Relaxed structures: MoCu3Te4

In MoCu3Te4, every Cu atom was replaced by Mn, Fe or Au. Each began in the structure of MoCu3Te4, and the atoms and the lattice relaxed within its symmetry.

MoCu3Te4 (P-43m), relaxed in PBEsol (VASP):
{"group": "P-43m", "cell": {"a": 5.774}, "sites": [["Cu", "3c", 0, 0.5, 0.5], ["Mo", "1b", 0.5, 0.5, 0.5], ["Te", "4e", 0.2371, 0.2371, 0.2371]]}

MoCu3Te4 (P-43m), relaxed in mBEEF (VASP):
{"group": "P-43m", "cell": {"a": 5.896}, "sites": [["Cu", "3c", 0, 0.5, 0.5], ["Mo", "1b", 0.5, 0.5, 0.5], ["Te", "4e", 0.2463, 0.2463, 0.2463]]}

MoFe3Te4 (P-43m), spin-polarized, relaxed in r2SCAN (VASP) (doubtful):
{"group": "P-43m", "cell": {"a": 5.923}, "sites": [["Fe", "3c", 0, 0.5, 0.5], ["Mo", "1b", 0.5, 0.5, 0.5], ["Te", "4e", 0.2399, 0.2399, 0.2399]]}

MoAu3Te4 (P-43m), spin-polarized, relaxed in mBEEF (VASP):
{"group": "P-43m", "cell": {"a": 6.26}, "sites": [["Au", "3c", 0, 0.5, 0.5], ["Mo", "1b", 0.5, 0.5, 0.5], ["Te", "4e", 0.257, 0.257, 0.257]]}

MoAu3Te4 (P-43m), held on the lattice of MoCu3Te4, spin-polarized, relaxed in PBEsol (VASP):
{"group": "P-43m", "cell": {"a": 5.773}, "sites": [["Au", "3c", 0, 0.5, 0.5], ["Mo", "1b", 0.5, 0.5, 0.5], ["Te", "4e", 0.2205, 0.2205, 0.2205]]}

MoAu3Te4 (P-43m), held on the lattice of MoCu3Te4, spin-polarized, relaxed in r2SCAN (VASP):
{"group": "P-43m", "cell": {"a": 5.897}, "sites": [["Au", "3c", 0, 0.5, 0.5], ["Mo", "1b", 0.5, 0.5, 0.5], ["Te", "4e", 0.2278, 0.2278, 0.2278]]}
